Relaxed structures: P63/mmc WS2(0001) on C2/m BaBiO3(20-1)

8 cells of WS2(0001) on 2 of BaBiO3(20-1), with [11-20] along [1-12]; the film is strained by −2.7% and −3.2% in the plane and +2.0% along its normal. The learned potential PET-MAD placed the film on the substrate, for up to three pairs of terminations. DFT then relaxed up to 6 Å on each side of the interface, with the rest of the substrate held and the rest of the film rigid, and the same atoms of each slab alone.

The interface (20 Ba, 20 Bi, 60 O, 64 S and 32 W atoms), relaxed in r2SCAN+rVV10:
196
Lattice="-3.0665 5.3369 0 -9.1996 -5.3369 0 0 0 64" pbc="T T F"
Bi -6.097 -3.354 7.47
O -7.879 -4.111 8.132
O -4.816 0.879 8.356
Ba -9.761 -1.728 8.52
O -8.077 0.564 8.546
Ba -2.958 -1.122 8.603
O -1.646 1.185 8.788
O -3.185 3.899 8.783
O -5.896 -1.839 8.86
Bi -9.231 -4.975 9.741
Bi -6.179 0.285 9.687
O -6.241 2.253 10.524
O -8.963 -3.114 10.688
Ba -3.22 2.105 10.824
O -10.652 -0.358 10.872
O -4.577 -0.279 11.038
Ba -6.101 -3.314 11.087
O -7.437 -0.434 11.169
O -1.374 -0.366 11.237
Bi -9.197 -1.545 12.266
Bi -3.065 -1.482 12.252
O -7.62 -2.737 13.367
O -7.713 2.6 13.367
O -4.554 2.6 13.367
O -1.579 2.6 13.367
Ba -9.2 -5.053 13.486
Ba -6.133 0.284 13.486
O -9.2 0.06 13.931
O -3.067 0.06 13.931
Bi -6.133 -3.321 14.77
Bi -3.067 2.016 14.77
O -6.133 -1.366 15.609
O -3.067 3.971 15.609
Ba -9.2 -1.59 16.054
Ba -3.066 -1.59 16.054
O -7.62 -3.905 16.173
O -7.713 1.432 16.173
O -4.554 1.432 16.173
O -1.58 1.432 16.173
Bi -9.2 -5.134 17.282
Bi -6.133 0.203 17.282
O -10.687 -1.026 18.392
O -7.713 -1.026 18.392
O -4.554 -1.026 18.392
O -4.646 4.311 18.392
Ba -6.133 -3.341 18.51
Ba -3.067 1.995 18.51
O -9.2 -3.566 18.955
O -6.133 1.771 18.955
Bi -9.2 -1.61 19.794
Bi -3.067 -1.61 19.794
O -9.2 0.346 20.633
O -3.067 0.346 20.633
Ba -9.2 -5.215 21.078
Ba -6.133 0.121 21.078
O -10.687 -2.194 21.197
O -7.713 -2.194 21.197
O -4.554 -2.194 21.197
O -4.646 3.143 21.197
Bi -6.133 -3.423 22.306
Bi -3.067 1.914 22.306
O -10.779 0.685 23.416
O -7.62 0.685 23.416
O -4.646 0.685 23.416
O -1.487 0.685 23.416
Ba -9.2 -1.63 23.534
Ba -3.067 -1.63 23.534
O -6.133 -1.854 23.98
O -3.067 3.483 23.98
Bi -9.2 -5.235 24.818
Bi -6.133 0.101 24.818
O -9.2 -3.28 25.657
O -6.133 2.057 25.657
Ba -6.133 -3.504 26.102
Ba -3.067 1.833 26.102
O -10.779 -0.483 26.221
O -7.62 -0.483 26.221
O -4.646 -0.482 26.221
O -1.487 -0.482 26.221
Bi -3.08 -1.685 27.329
Bi -9.209 -1.732 27.361
O -7.839 2.369 28.277
Ba -6.142 0.149 28.407
O -1.643 2.455 28.354
O -7.654 -2.887 28.559
Ba -12.174 0.043 28.715
O -4.634 2.507 28.654
O -3.239 -0.084 28.878
O -9.244 -0.164 29.148
Bi -6.048 -3.484 29.87
Bi -3.024 1.781 29.861
O -5.628 -1.395 30.481
O -7.195 1.374 30.83
O -2.944 3.614 30.771
O -1.423 0.965 30.853
Ba -9.398 -2.064 31.081
Ba -5.629 3.815 31.068
O -7.347 -3.732 31.381
O -4.393 1.102 31.492
Bi -6.074 0.014 31.926
S -9.156 -3.611 34.577
S -7.649 -0.961 34.614
S -4.55 -0.961 34.608
S -10.687 -0.946 34.579
S -9.159 1.721 34.588
S -6.1 1.738 34.611
S -3.024 1.723 34.577
S -4.562 4.388 34.581
W -10.693 -2.726 36.18
W -7.626 -2.735 36.195
W -12.226 -0.055 36.171
W -9.167 -0.051 36.198
W -6.097 -0.058 36.189
W -3.023 -0.049 36.188
W -7.636 2.607 36.208
W -4.551 2.612 36.188
S -9.165 -3.623 37.78
S -10.702 -0.949 37.78
S -7.629 -0.95 37.79
S -4.559 -0.941 37.789
S -9.165 1.718 37.803
S -6.087 1.719 37.79
S -3.022 1.724 37.784
S -4.555 4.394 37.778
S -9.159 -1.844 41.026
S -6.092 -1.844 41.026
S -10.692 0.824 41.026
S -7.625 0.824 41.026
S -4.559 0.825 41.026
S -1.492 0.825 41.026
S -6.092 3.493 41.026
S -3.026 3.493 41.026
W -10.692 -2.735 42.62
W -7.626 -2.735 42.62
W -12.225 -0.067 42.62
W -9.159 -0.067 42.62
W -6.092 -0.067 42.62
W -3.026 -0.067 42.62
W -7.626 2.602 42.62
W -4.559 2.602 42.62
S -9.159 -1.843 44.215
S -6.093 -1.843 44.215
S -10.693 0.825 44.215
S -7.626 0.825 44.215
S -4.559 0.825 44.215
S -1.493 0.825 44.215
S -6.093 3.494 44.215
S -3.026 3.494 44.215
S -7.628 -2.736 47.363
S -9.161 -0.067 47.363
S -6.095 -0.067 47.363
S -3.028 -0.067 47.363
S -7.628 2.601 47.363
S -4.562 2.601 47.363
S -1.495 2.601 47.363
S -3.028 5.27 47.363
W -9.162 -1.844 48.956
W -6.095 -1.844 48.956
W -10.695 0.824 48.956
W -7.629 0.824 48.956
W -4.562 0.824 48.956
W -1.496 0.824 48.956
W -6.095 3.493 48.956
W -3.029 3.493 48.956
S -7.627 -2.736 50.548
S -9.16 -0.067 50.548
S -6.094 -0.067 50.548
S -3.027 -0.067 50.548
S -7.627 2.601 50.548
S -4.561 2.601 50.548
S -1.494 2.601 50.548
S -3.027 5.27 50.548
S -9.155 -1.834 53.613
S -6.089 -1.834 53.613
S -10.689 0.834 53.613
S -7.622 0.834 53.613
S -4.556 0.834 53.613
S -1.489 0.834 53.613
S -6.089 3.503 53.613
S -3.022 3.503 53.613
W -10.689 -2.727 55.207
W -7.622 -2.727 55.207
W -12.222 -0.058 55.207
W -9.156 -0.058 55.207
W -6.089 -0.058 55.207
W -3.023 -0.058 55.207
W -7.622 2.61 55.207
W -4.556 2.61 55.207
S -9.155 -1.835 56.802
S -6.088 -1.835 56.802
S -10.688 0.833 56.802
S -7.621 0.833 56.802
S -4.555 0.833 56.802
S -1.488 0.833 56.802
S -6.088 3.502 56.802
S -3.021 3.502 56.802

The strained slab of P63/mmc WS2(0001) alone (64 S and 32 W atoms), relaxed in r2SCAN+rVV10:
96
Lattice="-3.0665 5.3369 0 -9.1996 -5.3369 0 0 0 35.84" pbc="T T F"
S -9.157 -3.613 6.779
S -10.691 -0.945 6.779
S -7.624 -0.945 6.779
S -4.558 -0.945 6.779
S -9.158 1.724 6.779
S -6.091 1.724 6.779
S -3.025 1.725 6.779
S -4.557 4.392 6.779
W -10.691 -2.722 8.375
W -7.624 -2.722 8.375
W -12.224 -0.054 8.375
W -9.158 -0.054 8.375
W -6.091 -0.054 8.375
W -3.025 -0.054 8.374
W -7.625 2.615 8.375
W -4.558 2.615 8.375
S -9.158 -3.614 9.97
S -10.691 -0.945 9.97
S -7.625 -0.944 9.97
S -4.558 -0.945 9.97
S -9.158 1.723 9.97
S -6.091 1.723 9.97
S -3.024 1.723 9.97
S -4.558 4.393 9.97
S -9.153 -1.838 13.133
S -6.087 -1.838 13.133
S -10.687 0.831 13.133
S -7.62 0.831 13.133
S -4.553 0.831 13.133
S -1.487 0.831 13.133
S -6.087 3.499 13.133
S -3.02 3.499 13.133
W -10.687 -2.729 14.727
W -7.62 -2.729 14.727
W -12.22 -0.06 14.727
W -9.153 -0.06 14.727
W -6.087 -0.06 14.727
W -3.02 -0.06 14.727
W -7.62 2.608 14.727
W -4.554 2.608 14.727
S -9.154 -1.837 16.321
S -6.087 -1.837 16.321
S -10.687 0.831 16.321
S -7.62 0.831 16.321
S -4.554 0.831 16.321
S -1.487 0.831 16.321
S -6.087 3.5 16.321
S -3.021 3.5 16.321
S -10.689 -2.729 19.47
S -7.623 -2.729 19.47
S -12.223 -0.061 19.47
S -9.156 -0.061 19.47
S -6.089 -0.061 19.47
S -3.023 -0.061 19.47
S -7.623 2.608 19.47
S -4.556 2.608 19.47
W -9.156 -1.838 21.062
W -6.09 -1.838 21.062
W -10.69 0.83 21.062
W -7.623 0.83 21.062
W -4.557 0.83 21.062
W -1.49 0.83 21.062
W -6.09 3.499 21.062
W -3.023 3.499 21.062
S -10.688 -2.729 22.655
S -7.622 -2.729 22.655
S -12.222 -0.061 22.655
S -9.155 -0.061 22.655
S -6.088 -0.061 22.655
S -3.022 -0.061 22.655
S -7.622 2.607 22.655
S -4.555 2.607 22.655
S -9.15 -1.828 25.72
S -6.083 -1.828 25.72
S -10.683 0.84 25.72
S -7.617 0.84 25.72
S -4.55 0.84 25.72
S -1.484 0.84 25.72
S -6.083 3.509 25.72
S -3.017 3.509 25.72
W -10.684 -2.72 27.314
W -7.617 -2.72 27.314
W -12.217 -0.052 27.314
W -9.15 -0.052 27.314
W -6.084 -0.052 27.314
W -3.017 -0.052 27.314
W -7.617 2.617 27.314
W -4.551 2.616 27.314
S -9.149 -1.829 28.909
S -6.083 -1.829 28.909
S -10.682 0.84 28.909
S -7.616 0.84 28.909
S -4.549 0.84 28.909
S -1.483 0.84 28.909
S -6.083 3.508 28.909
S -3.016 3.508 28.909

The interface (20 Ba, 20 Bi, 60 O, 64 S and 32 W atoms), relaxed in r2SCAN+rVV10:
196
Lattice="-3.0665 5.3369 0 -9.1996 -5.3369 0 0 0 64" pbc="T T F"
Bi -6.243 0.306 7.402
O -6.876 2.169 7.879
Ba -2.601 2.144 8.495
O -9.094 -3.114 8.593
O -4.594 0.256 8.632
Ba -6.437 -3.468 8.698
O -1.592 -0.325 8.669
O -7.376 -0.624 8.934
O -10.558 -0.5 8.857
Bi -3.104 -1.393 9.522
Bi -9.133 -1.533 9.86
Ba -9.283 -5.152 10.772
O -4.816 -2.753 10.851
O -10.708 -2.662 10.912
O -4.525 2.722 10.862
O -7.795 -2.733 11.042
Ba -6.05 0.415 11.069
O -9.14 -0.017 11.383
O -3.101 0.107 11.368
Bi -3.064 2.042 12.24
Bi -6.154 -3.306 12.292
O -6.133 -1.366 13.09
O -3.067 3.971 13.09
Ba -9.2 -1.59 13.535
Ba -3.066 -1.59 13.535
O -7.62 -3.905 13.654
O -7.713 1.432 13.654
O -4.554 1.432 13.654
O -1.58 1.432 13.654
Bi -9.2 -5.134 14.763
Bi -6.133 0.203 14.763
O -10.687 -1.026 15.873
O -7.713 -1.026 15.873
O -4.554 -1.026 15.873
O -4.646 4.311 15.873
Ba -6.133 -3.341 15.991
Ba -3.067 1.995 15.991
O -9.2 -3.566 16.436
O -6.133 1.771 16.436
Bi -9.2 -1.61 17.275
Bi -3.067 -1.61 17.275
O -9.2 0.346 18.114
O -3.067 0.346 18.114
Ba -9.2 -5.215 18.559
Ba -6.133 0.121 18.559
O -10.687 -2.194 18.678
O -7.713 -2.194 18.678
O -4.554 -2.194 18.678
O -4.646 3.143 18.678
Bi -6.133 -3.423 19.787
Bi -3.067 1.914 19.787
O -10.779 0.685 20.897
O -7.62 0.685 20.897
O -4.646 0.685 20.897
O -1.487 0.685 20.897
Ba -9.2 -1.63 21.015
Ba -3.067 -1.63 21.015
O -6.133 -1.854 21.46
O -3.067 3.483 21.46
Bi -9.2 -5.235 22.299
Bi -6.133 0.101 22.299
O -9.2 -3.28 23.138
O -6.133 2.057 23.138
Ba -6.133 -3.504 23.583
Ba -3.067 1.833 23.583
O -10.779 -0.483 23.702
O -7.62 -0.483 23.702
O -4.646 -0.482 23.702
O -1.487 -0.482 23.702
Bi -9.2 -1.711 24.811
Bi -3.067 -1.711 24.811
O -7.62 -2.94 25.921
O -7.713 2.397 25.921
O -4.554 2.397 25.921
O -1.58 2.397 25.921
Ba -9.2 -5.256 26.039
Ba -6.133 0.081 26.039
O -9.2 -0.143 26.485
O -3.067 -0.143 26.485
Bi -6.134 -3.55 27.338
Bi -3.038 1.798 27.295
O -6.125 -1.604 28.184
O -3.094 3.848 28.198
Ba -6.21 3.395 28.444
O -1.379 1.23 28.543
O -7.672 -4.19 28.686
O -7.716 1.093 28.682
O -4.383 1.227 28.727
Ba -9.12 -1.69 28.8
Bi -0.046 0.027 29.724
Bi -6.105 -0.123 30.011
O -1.809 -0.912 30.545
O -10.905 -1.021 30.741
O -4.641 -1.789 30.799
O -7.618 -1.151 30.924
Ba -2.756 1.958 30.894
O -9.301 -3.759 31.029
Ba -6.6 -3.658 31.131
O -5.428 1.61 31.605
Bi -6.058 3.505 32.022
S -9.095 -5.248 34.668
S -10.631 -2.58 34.668
S -7.553 -2.576 34.663
S -4.505 -2.586 34.696
S -9.087 0.094 34.661
S -6.02 0.09 34.672
S -2.964 0.111 34.7
S -4.477 2.752 34.705
W -7.558 -4.355 36.263
W -9.092 -1.688 36.256
W -6.031 -1.682 36.279
W -2.958 -1.683 36.281
W -7.555 0.972 36.277
W -4.501 0.979 36.296
W -1.419 0.986 36.282
W -2.952 3.656 36.284
S -9.084 -5.24 37.873
S -10.615 -2.572 37.872
S -7.565 -2.58 37.862
S -4.495 -2.581 37.873
S -9.096 0.085 37.861
S -6.032 0.086 37.885
S -2.955 0.092 37.883
S -4.491 2.765 37.883
S -9.099 -3.475 41.115
S -6.033 -3.475 41.115
S -10.632 -0.806 41.115
S -7.566 -0.806 41.115
S -4.499 -0.806 41.115
S -1.433 -0.806 41.115
S -6.033 1.862 41.115
S -2.966 1.862 41.115
W -7.566 -4.366 42.709
W -9.099 -1.697 42.709
W -6.033 -1.697 42.709
W -2.966 -1.697 42.709
W -7.566 0.971 42.709
W -4.5 0.971 42.709
W -1.433 0.971 42.709
W -2.966 3.639 42.709
S -9.1 -3.474 44.303
S -6.033 -3.474 44.303
S -10.633 -0.806 44.303
S -7.566 -0.806 44.303
S -4.5 -0.806 44.303
S -1.433 -0.806 44.303
S -6.033 1.863 44.303
S -2.967 1.863 44.303
S -7.568 -4.366 47.451
S -9.102 -1.698 47.451
S -6.035 -1.698 47.451
S -2.969 -1.698 47.451
S -7.569 0.971 47.451
S -4.502 0.971 47.451
S -1.435 0.971 47.451
S -2.969 3.639 47.451
W -9.102 -3.475 49.044
W -6.036 -3.475 49.044
W -10.636 -0.807 49.044
W -7.569 -0.807 49.044
W -4.503 -0.807 49.044
W -1.436 -0.807 49.044
W -6.036 1.862 49.044
W -2.969 1.862 49.044
S -7.568 -4.366 50.636
S -9.101 -1.698 50.636
S -6.034 -1.698 50.636
S -2.968 -1.698 50.636
S -7.568 0.97 50.636
S -4.501 0.97 50.636
S -1.435 0.97 50.636
S -2.968 3.639 50.636
S -9.096 -3.465 53.701
S -6.029 -3.465 53.701
S -10.629 -0.797 53.701
S -7.562 -0.797 53.701
S -4.496 -0.797 53.701
S -1.429 -0.797 53.701
S -6.029 1.872 53.701
S -2.963 1.872 53.701
W -7.563 -4.357 55.296
W -9.096 -1.689 55.296
W -6.03 -1.689 55.296
W -2.963 -1.689 55.296
W -7.563 0.98 55.296
W -4.497 0.98 55.296
W -1.43 0.98 55.296
W -2.963 3.648 55.296
S -9.095 -3.466 56.89
S -6.029 -3.466 56.89
S -10.628 -0.797 56.89
S -7.562 -0.797 56.89
S -4.495 -0.798 56.89
S -1.429 -0.797 56.89
S -6.029 1.871 56.89
S -2.962 1.871 56.89
